Relaxed structures from a DFT study of F on O's site in amorphous In-Ga-Zn oxide (In:Ga:Zn = 10:1:1)

They can include metastable forms and reference structures, such as a clean host or a free molecule. Learned potentials proposed many of the starting structures, and made any amorphous part.

A periodic cell (FGa6In60O104Zn6, charge +1), relaxed in r2SCAN:
177
Lattice="13.2396 0 0 0 13.2396 0 0 0 13.2396" pbc="T T T"
In 11.811 10.67 0.031
Zn 9.058 12.139 0.197
O 4.978 7.845 0.42
In 6.23 9.7 0.443
O 1.014 3.431 0.51
In 8.438 3.55 0.463
In 0.822 7.939 0.54
In 2.128 11.439 0.649
O 9.368 1.637 0.654
O 7.151 11.806 0.702
O 11.261 12.576 0.736
O 5.996 1.055 0.838
O 8.027 5.845 0.925
O 3.444 2.767 1.046
In 6.023 6.033 1.041
O 2.499 6.703 1.094
O 1.555 0.341 1.175
In 11.124 5.589 1.247
In 9.434 8.538 1.285
O 3.921 12.28 1.344
O 6.471 3.752 1.386
O 2.249 9.44 1.463
O 0.202 11.085 1.519
O 12.04 1.77 1.727
In 3.192 4.788 1.657
O 7.504 8.791 1.766
In 12.904 13.066 2.11
O 9.655 4.065 2.203
In 7.044 0.024 2.328
In 3.763 8.144 2.335
O 5.084 10.008 2.29
In 0.172 3.294 2.374
O 10.693 9.759 2.437
In 3.037 1.314 2.454
O 13.232 7.848 2.524
In 9.989 1.997 2.602
O 10.21 6.945 2.628
O 4.759 5.904 2.723
F 9.044 12.496 2.743
O 12.252 4.872 3.009
Ga 6.448 3.025 3.099
Ga 4.341 11.588 3.053
O 7.842 1.776 3.232
O 1.819 4.734 3.218
In 0.992 9.755 3.184
In 8.735 5.569 3.356
Zn 6.52 9.032 3.413
O 4.836 2.291 3.532
O 1.362 2.09 3.617
In 11.523 8.252 3.743
In 9.545 10.692 3.839
O 2.841 10.724 3.943
O 5.866 12.451 3.896
O 3.379 13.184 3.878
In 0.86 6.483 3.965
O 7.594 7.124 4.088
O 2.239 8.066 4.066
O 0.189 12.778 4.103
O 4.926 8.18 4.205
O 6.986 4.387 4.287
O 10.873 1.559 4.361
O 7.711 10.068 4.523
In 5.657 6.226 4.674
O 12.807 9.787 4.662
In 4.928 0.922 5.081
In 1.897 3.627 5.062
O 12.232 6.765 5.098
In 12.842 1.24 5.185
In 11.64 4.732 5.194
O 9.587 4.814 5.197
In 2.011 12.299 5.221
O 10.192 8.986 5.262
O 10.498 11.795 5.268
In 3.471 9.232 5.394
O 13.049 3.276 5.563
In 9.803 0.44 5.714
In 8.339 8.111 5.815
O 1.397 5.538 5.858
O 7.835 13.125 5.935
In 8.021 3.65 6.036
O 4.375 5.115 5.979
In 6.959 11.3 6.051
O 3.139 2.473 6.201
O 5.125 10.325 6.307
In 11.55 10.356 6.302
O 6.207 2.263 6.404
O 6.47 7.15 6.485
O 3.797 13.129 6.475
O 0.946 0.286 6.642
O 2.409 10.718 6.657
O 11.583 0.655 6.935
O 9.119 2.114 6.915
Zn 11.68 7.374 6.92
In 2.929 6.218 7.007
O 3.685 8.067 7.173
O 7.689 9.654 7.218
In 4.708 3.468 7.251
O 11.583 5.432 7.46
O 9.658 7.447 7.523
O 12.653 8.986 7.479
In 5.674 8.764 7.693
In 7.352 0.896 7.752
In 2.54 1.059 7.835
In 4.175 11.562 7.806
O 7.822 4.691 7.899
Zn 1.224 9.883 7.863
Zn 6.494 6.076 8.069
O 6.314 12.273 8.088
Ga 12.912 13.171 8.102
O 10.567 10.693 8.32
In 10.625 1.948 8.497
In 9.675 5.521 8.5
In 13.155 4.778 8.624
In 9.021 9.143 8.74
O 0.126 11.407 8.689
O 12.661 2.806 8.772
O 5.08 4.913 8.848
O 1.902 5.569 8.785
O 3.564 2.588 8.86
O 7.022 7.791 9.077
O 8.953 0.524 9.167
O 3.584 12.952 9.24
O 1 0.66 9.31
O 4.913 10.091 9.278
O 6.534 1.999 9.375
O 9.868 3.585 9.543
O 2.068 9.28 9.471
In 12.135 9.672 9.533
O 11.694 0.403 9.567
O 12.925 7.739 9.943
In 6.408 11.359 10.048
In 10.209 12.156 9.969
In 4.635 1.208 10.244
In 6.563 3.941 10.192
In 3.163 4.224 10.184
In 1.706 7.384 10.226
O 8.385 10.756 10.164
Ga 13.169 1.895 10.376
O 10.341 8.765 10.384
O 10.009 6.035 10.522
O 12.467 5.111 10.615
In 0.67 12.197 10.683
O 4.185 7.599 10.884
In 6.17 7.569 10.92
In 8.017 1.128 10.992
O 1.475 3.001 11.007
Ga 10.816 4.198 11.026
In 3.441 9.763 11.008
O 11.99 11.204 11.095
O 6.269 13.152 11.119
O 4.769 3.249 11.171
O 6.964 5.668 11.241
O 11.772 2.635 11.546
O 2.292 5.68 11.47
In 11.649 7.274 11.511
Zn 9.034 9.553 11.6
O 2.169 11.311 11.818
O 9.565 13.162 11.797
O 0.194 0.648 11.909
O 7.439 2.887 11.926
O 5.221 10.641 12.018
O 2.191 8.266 12.149
O 3.808 0.904 12.179
In 0.552 4.615 12.162
In 8.703 6.303 12.177
O 7.579 8.379 12.178
Ga 3.508 6.874 12.615
O 10.084 4.54 12.735
O 12.558 8.868 12.716
In 1.906 1.689 12.768
In 11.23 1.127 12.871
In 5.251 12.675 12.974
O 10.268 7.268 13.129
In 5.226 2.776 13.154
O 4.449 5.204 13.161
O 12.775 6.122 13.216
O 9.702 10.295 13.2

A periodic cell (FGa6In60O104Zn6, charge +1), relaxed in HSE06:
177
Lattice="13.2396 0 0 0 13.2396 0 0 0 13.2396" pbc="T T T"
In 11.819 10.685 0.008
Zn 9.036 12.103 0.163
In 6.215 9.697 0.449
O 0.965 3.388 0.477
In 8.423 3.549 0.454
O 4.976 7.851 0.479
In 0.822 7.938 0.558
In 2.108 11.435 0.626
O 9.365 1.65 0.668
O 7.133 11.807 0.67
O 11.296 12.584 0.708
O 5.964 1.041 0.812
O 8 5.823 0.867
O 3.426 2.81 1.086
In 6.021 6.037 1.065
O 2.511 6.721 1.123
O 1.569 0.356 1.183
In 11.106 5.577 1.233
In 9.43 8.53 1.282
O 3.906 12.225 1.293
O 6.465 3.729 1.386
O 2.23 9.453 1.468
O 0.204 11.103 1.517
O 12.028 1.765 1.737
In 3.224 4.824 1.712
O 7.514 8.822 1.765
In 12.916 13.081 2.096
O 9.606 4.064 2.2
In 7.053 0.032 2.275
In 0.163 3.297 2.347
In 3.758 8.194 2.336
O 5.087 10.015 2.295
In 3.012 1.361 2.484
O 0.006 7.853 2.541
O 10.656 9.734 2.46
In 9.984 2.02 2.609
O 10.207 6.928 2.616
F 9.017 12.44 2.724
O 4.802 5.859 2.757
O 12.198 4.822 2.97
Ga 4.33 11.603 3.015
Ga 6.455 3.03 3.109
O 7.833 1.76 3.208
O 1.788 4.765 3.212
In 0.987 9.777 3.188
In 8.756 5.558 3.39
Zn 6.526 9.05 3.417
O 1.356 2.131 3.607
O 4.851 2.292 3.566
In 11.52 8.242 3.729
O 5.869 12.465 3.818
O 3.393 13.195 3.848
O 2.842 10.747 3.943
In 9.532 10.673 3.853
In 0.901 6.532 3.982
O 7.614 7.104 4.11
O 2.25 8.116 4.067
O 0.211 12.813 4.088
O 4.925 8.177 4.189
O 10.85 1.49 4.345
O 7.013 4.373 4.306
O 12.783 9.795 4.639
O 7.715 10.057 4.561
In 5.673 6.239 4.692
In 5.024 0.858 5.033
In 1.839 3.65 5.061
O 12.25 6.761 5.075
In 12.815 1.232 5.189
In 11.654 4.747 5.157
O 9.617 4.777 5.186
In 2.035 12.334 5.211
O 10.198 8.95 5.267
O 10.443 11.758 5.313
In 3.496 9.261 5.387
O 13.014 3.271 5.536
In 9.789 0.421 5.725
O 1.426 5.574 5.838
In 8.342 8.103 5.835
O 7.811 13.123 5.941
In 8.041 3.647 6.047
O 4.419 5.145 6.024
In 7.014 11.276 6.117
O 3.025 2.579 6.297
O 5.151 10.343 6.313
In 11.539 10.326 6.293
O 6.197 2.253 6.416
O 3.821 13.191 6.445
O 6.473 7.176 6.489
O 0.948 0.286 6.633
O 2.436 10.75 6.653
O 11.581 0.648 6.927
O 9.113 2.093 6.917
Zn 11.697 7.372 6.912
In 2.941 6.215 7.017
O 3.691 8.067 7.137
In 4.694 3.458 7.243
O 7.705 9.639 7.246
O 11.615 5.45 7.471
O 9.663 7.452 7.539
O 12.658 8.997 7.478
In 5.658 8.77 7.697
In 7.345 0.907 7.761
In 2.53 1.088 7.828
O 7.877 4.728 7.85
In 4.199 11.608 7.776
Zn 1.26 9.905 7.878
Zn 6.512 6.065 8.06
O 6.334 12.274 8.097
Ga 12.917 13.167 8.096
O 10.567 10.689 8.332
In 10.627 1.938 8.501
In 9.708 5.528 8.507
In 13.152 4.759 8.645
In 9.036 9.143 8.75
O 0.137 11.403 8.699
O 12.664 2.794 8.771
O 5.106 4.882 8.85
O 1.895 5.564 8.78
O 3.585 2.58 8.886
O 6.984 7.799 9.069
O 8.944 0.53 9.174
O 3.592 12.982 9.197
O 0.995 0.659 9.298
O 4.903 10.122 9.261
O 6.528 1.992 9.394
O 11.683 0.38 9.543
O 9.919 3.602 9.514
O 2.104 9.224 9.46
In 12.126 9.675 9.524
O 12.921 7.764 9.986
In 6.405 11.347 10.047
In 10.201 12.16 9.966
In 6.524 3.919 10.227
In 3.153 4.204 10.185
In 1.685 7.372 10.25
O 8.376 10.751 10.168
In 4.622 1.205 10.25
Ga 13.172 1.892 10.377
O 10.34 8.765 10.386
O 10.04 6.03 10.531
O 12.491 5.086 10.629
In 0.661 12.2 10.675
In 6.186 7.549 10.913
O 4.215 7.63 10.947
In 7.992 1.111 10.99
O 1.47 3.006 11.007
Ga 10.833 4.189 11.028
In 3.443 9.75 10.999
O 11.993 11.197 11.084
O 6.246 13.136 11.108
O 4.753 3.249 11.211
O 7.006 5.665 11.172
O 11.739 2.588 11.525
O 2.31 5.677 11.46
In 11.646 7.294 11.537
Zn 9.024 9.539 11.603
O 2.148 11.287 11.799
O 9.541 13.156 11.791
O 0.213 0.641 11.889
O 7.461 2.876 11.914
O 5.214 10.626 12.016
O 3.785 0.907 12.175
In 0.58 4.633 12.171
In 8.711 6.285 12.16
O 2.178 8.246 12.159
O 7.573 8.361 12.177
Ga 3.515 6.887 12.641
O 10.091 4.526 12.737
In 1.889 1.679 12.763
O 12.545 8.865 12.765
In 11.195 1.136 12.886
In 5.228 12.664 12.954
O 10.252 7.26 13.129
In 5.19 2.769 13.187
O 4.448 5.231 13.19
O 12.773 6.121 13.217
O 9.722 10.282 13.196

A periodic cell (FGa6In60O104Zn6, charge -1), relaxed in r2SCAN:
177
Lattice="13.2396 0 0 0 13.2396 0 0 0 13.2396" pbc="T T T"
Zn 9.053 12.083 0.101
O 4.943 7.826 0.351
In 6.211 9.619 0.377
O 1.165 3.518 0.542
In 8.464 3.531 0.488
In 0.813 7.949 0.549
O 7.144 11.61 0.488
O 11.295 12.567 0.606
O 9.44 1.652 0.696
In 2.08 11.468 0.659
O 6.13 0.912 0.919
O 7.999 5.757 0.862
In 6.011 6.031 1.034
O 3.533 2.724 1.121
O 2.477 6.717 1.091
O 1.546 0.367 1.255
In 11.112 5.598 1.259
In 9.391 8.541 1.344
O 3.906 12.225 1.308
O 6.483 3.676 1.415
O 2.215 9.453 1.454
O 0.158 11.095 1.538
In 3.164 4.773 1.604
O 12.104 1.81 1.714
O 7.402 8.563 1.696
O 9.663 4.083 2.225
O 5.082 9.954 2.248
In 12.788 13.04 2.17
In 3.741 8.143 2.324
In 7.332 13.08 2.308
In 0.231 3.307 2.37
O 13.165 7.909 2.523
In 3.067 1.329 2.565
O 10.189 6.947 2.644
O 10.494 9.804 2.583
In 10.105 2.018 2.66
O 4.74 5.914 2.701
O 12.246 4.835 2.986
Ga 4.357 11.552 3.003
Ga 6.522 2.934 3.12
O 1.821 4.794 3.213
In 0.959 9.778 3.195
F 10.707 13.08 3.166
O 7.957 1.726 3.29
In 8.732 5.549 3.393
Zn 6.543 9.018 3.39
In 9.28 11.239 3.427
O 4.932 2.21 3.642
O 1.413 2.162 3.683
In 11.442 8.329 3.778
O 5.934 12.308 3.79
O 2.819 10.744 3.915
O 3.492 13.149 3.899
In 0.82 6.531 3.958
O 7.572 7.092 4.089
O 2.208 8.116 4.054
O 0.221 12.881 4.146
O 4.915 8.179 4.195
O 6.997 4.357 4.283
O 7.829 9.947 4.489
O 10.869 2.031 4.59
O 12.709 9.92 4.624
In 5.649 6.219 4.659
In 5.277 0.723 5.05
O 12.211 6.725 5.023
In 1.901 3.744 5.091
In 12.854 1.338 5.236
In 11.597 4.681 5.167
In 2.054 12.371 5.211
O 9.548 4.885 5.275
In 3.492 9.279 5.366
O 9.969 11.706 5.406
O 10.34 8.704 5.549
In 9.753 0.525 5.585
O 13.103 3.363 5.681
O 7.598 0.017 5.811
In 8.345 8.113 5.795
O 1.415 5.663 5.857
O 4.368 5.125 5.967
In 7.127 11.256 5.98
In 8.003 3.662 6.073
O 5.189 10.379 6.245
In 11.391 10.421 6.251
O 2.947 2.663 6.425
O 3.904 0.031 6.477
O 6.226 2.324 6.462
O 6.46 7.146 6.485
O 2.454 10.788 6.643
O 0.975 0.321 6.66
Zn 11.535 7.444 6.798
O 11.565 0.575 6.887
O 9.097 2.081 6.927
In 2.957 6.248 7.028
O 3.686 8.115 7.142
O 7.701 9.65 7.22
In 4.683 3.476 7.258
O 11.558 5.467 7.439
O 12.625 9.051 7.417
O 9.526 7.384 7.638
In 5.673 8.798 7.653
In 4.256 11.633 7.747
In 7.345 0.893 7.764
Zn 1.211 9.921 7.795
In 2.56 1.098 7.862
O 7.798 4.656 7.97
Zn 6.516 6.093 8.084
O 6.386 12.254 8.115
Ga 12.929 13.169 8.081
O 10.529 10.686 8.329
In 10.635 1.914 8.474
In 13.154 4.78 8.542
In 9.682 5.485 8.52
O 0.14 11.423 8.678
O 12.67 2.797 8.764
O 1.907 5.564 8.778
In 8.987 9.109 8.773
O 3.636 2.562 8.946
O 5.064 4.922 8.866
O 6.963 7.826 9.08
O 8.965 0.507 9.151
O 4.88 10.111 9.216
O 3.603 12.945 9.237
O 1.012 0.667 9.312
O 6.565 1.974 9.418
O 2.017 9.272 9.43
In 12.133 9.652 9.464
O 11.705 0.392 9.551
O 9.901 3.551 9.555
O 12.902 7.728 9.932
In 10.206 12.141 9.943
In 6.385 11.319 10.067
In 6.56 3.92 10.2
In 3.205 4.217 10.221
In 1.681 7.368 10.2
O 8.372 10.735 10.191
In 4.649 1.181 10.285
Ga 13.218 1.909 10.377
O 10.348 8.762 10.398
O 10.036 6.011 10.547
O 12.504 5.089 10.573
In 0.661 12.202 10.664
O 4.139 7.577 10.829
In 6.121 7.538 10.912
In 8.011 1.109 10.976
O 1.518 2.979 11.044
Ga 10.851 4.2 11.027
In 3.396 9.765 10.953
O 11.989 11.186 11.043
O 6.266 13.127 11.132
O 4.804 3.227 11.242
O 6.991 5.665 11.18
O 2.28 5.672 11.462
In 11.638 7.283 11.517
O 11.844 2.66 11.57
Zn 9.031 9.527 11.617
O 2.123 11.302 11.822
O 9.564 13.164 11.77
O 0.238 0.653 11.914
O 5.167 10.587 11.943
O 7.453 2.852 11.957
In 0.55 4.601 12.15
O 2.162 8.26 12.123
O 7.566 8.344 12.134
O 3.866 0.89 12.249
In 8.704 6.293 12.175
Ga 3.481 6.878 12.593
O 10.114 4.521 12.742
O 12.563 8.859 12.704
In 1.944 1.672 12.829
In 11.245 1.153 12.866
In 5.294 12.597 13.003
O 4.426 5.223 13.146
In 5.303 2.623 13.205
O 12.764 6.112 13.203
O 10.247 7.28 13.154
O 9.74 10.248 13.213
In 11.839 10.677 13.187

A periodic cell (FGa6In60O104Zn6, charge -1), relaxed in HSE06:
177
Lattice="13.2396 0 0 0 13.2396 0 0 0 13.2396" pbc="T T T"
Zn 8.94 12.03 0.033
O 4.91 7.861 0.439
In 6.184 9.611 0.386
O 1.113 3.466 0.503
In 8.45 3.539 0.489
O 7.087 11.572 0.482
O 11.427 12.598 0.532
In 0.815 7.948 0.565
In 2.065 11.467 0.647
O 9.432 1.676 0.7
O 7.97 5.727 0.776
O 6.114 0.874 0.933
O 3.525 2.764 1.122
In 6.028 6.091 1.067
O 2.486 6.72 1.119
O 1.554 0.377 1.229
In 11.098 5.582 1.248
In 9.373 8.523 1.349
O 3.888 12.199 1.299
O 6.486 3.65 1.42
O 2.212 9.461 1.456
O 0.174 11.098 1.558
O 12.087 1.82 1.726
In 3.236 4.805 1.654
O 7.383 8.522 1.683
In 12.807 13.058 2.147
O 9.632 4.079 2.228
In 0.226 3.312 2.342
In 3.736 8.198 2.332
O 5.099 9.992 2.281
In 7.317 13.078 2.357
In 3.035 1.353 2.536
O 13.188 7.905 2.532
O 10.193 6.926 2.634
O 10.455 9.766 2.597
In 10.087 2.006 2.664
O 4.803 5.869 2.738
O 12.227 4.813 2.957
Ga 4.343 11.58 3.011
F 10.713 13.031 3.047
Ga 6.527 2.943 3.133
O 1.823 4.799 3.196
In 0.959 9.791 3.19
O 7.94 1.72 3.29
Zn 6.55 9.026 3.386
In 9.295 11.246 3.421
In 8.777 5.527 3.451
O 1.413 2.184 3.646
O 4.915 2.246 3.631
In 11.454 8.312 3.761
In 0.869 6.548 3.949
O 2.821 10.758 3.928
O 5.899 12.357 3.852
O 3.45 13.178 3.871
O 2.223 8.143 4.048
O 7.61 7.067 4.115
O 0.234 12.901 4.127
O 4.917 8.173 4.18
O 7.033 4.338 4.318
O 7.832 9.953 4.494
O 10.848 1.921 4.575
O 12.718 9.887 4.614
In 5.678 6.231 4.682
In 5.17 0.774 5.042
O 12.259 6.726 5.008
In 1.885 3.722 5.07
In 11.65 4.712 5.147
In 12.827 1.314 5.232
In 2.044 12.373 5.211
O 9.613 4.823 5.269
O 10.082 11.693 5.348
In 3.498 9.286 5.364
O 10.353 8.665 5.538
In 9.773 0.478 5.641
O 13.092 3.34 5.63
O 1.469 5.647 5.815
In 8.346 8.139 5.804
O 7.708 13.194 5.883
O 4.434 5.152 6.028
In 7.089 11.256 5.957
In 8.043 3.633 6.074
In 11.403 10.38 6.232
O 5.177 10.387 6.252
O 2.965 2.681 6.411
O 3.854 0.02 6.459
O 6.211 2.276 6.463
O 6.469 7.185 6.483
O 0.967 0.324 6.649
O 2.451 10.786 6.643
Zn 11.547 7.442 6.796
O 11.572 0.586 6.907
O 9.102 2.066 6.952
In 2.965 6.24 7.025
O 3.694 8.101 7.112
O 7.698 9.676 7.215
In 4.703 3.47 7.264
O 12.62 9.063 7.432
O 11.589 5.499 7.46
In 5.664 8.812 7.647
O 9.522 7.407 7.654
In 4.243 11.647 7.747
In 7.343 0.882 7.773
In 2.547 1.116 7.849
Zn 1.227 9.927 7.828
O 7.848 4.689 7.894
Zn 6.54 6.086 8.062
O 6.346 12.278 8.13
Ga 12.928 13.17 8.085
O 10.518 10.696 8.333
In 10.633 1.92 8.498
In 9.699 5.508 8.525
In 13.143 4.782 8.587
O 0.144 11.424 8.695
O 12.668 2.805 8.767
O 1.893 5.579 8.768
In 8.979 9.138 8.765
O 3.634 2.568 8.94
O 5.09 4.898 8.877
O 6.942 7.847 9.055
O 8.951 0.519 9.178
O 4.871 10.128 9.207
O 3.595 12.978 9.212
O 1.002 0.677 9.289
O 6.548 1.974 9.428
O 2.061 9.224 9.428
O 11.689 0.379 9.543
O 9.936 3.585 9.535
In 12.103 9.661 9.46
In 10.195 12.15 9.948
O 12.898 7.764 9.98
In 6.367 11.322 10.061
In 6.513 3.896 10.246
In 3.195 4.203 10.216
In 1.662 7.363 10.223
O 8.346 10.733 10.198
In 4.634 1.178 10.289
Ga 13.223 1.919 10.374
O 10.329 8.769 10.393
O 12.53 5.074 10.6
O 10.078 6.018 10.553
In 0.643 12.211 10.664
In 6.143 7.515 10.877
O 4.176 7.615 10.908
In 7.978 1.097 10.982
O 1.514 3.004 11.028
Ga 10.868 4.2 11.032
In 3.393 9.755 10.965
O 11.977 11.179 11.03
O 7.061 5.67 11.06
O 6.242 13.117 11.136
O 4.775 3.222 11.277
O 2.307 5.676 11.449
O 11.802 2.615 11.54
In 11.631 7.315 11.546
Zn 9.012 9.507 11.62
O 2.092 11.281 11.815
O 9.519 13.147 11.781
O 0.284 0.667 11.872
O 5.139 10.585 11.945
O 7.437 2.833 11.967
In 8.716 6.279 12.143
O 2.146 8.239 12.135
O 7.541 8.326 12.132
In 0.586 4.633 12.165
O 3.86 0.893 12.252
Ga 3.49 6.894 12.625
O 10.121 4.513 12.743
In 1.937 1.675 12.803
O 12.546 8.865 12.758
In 11.207 1.177 12.884
In 5.272 12.583 13.006
In 5.301 2.594 13.236
O 4.458 5.279 13.173
O 12.758 6.119 13.206
O 10.223 7.282 13.152
O 9.735 10.249 13.217
In 11.831 10.69 13.173
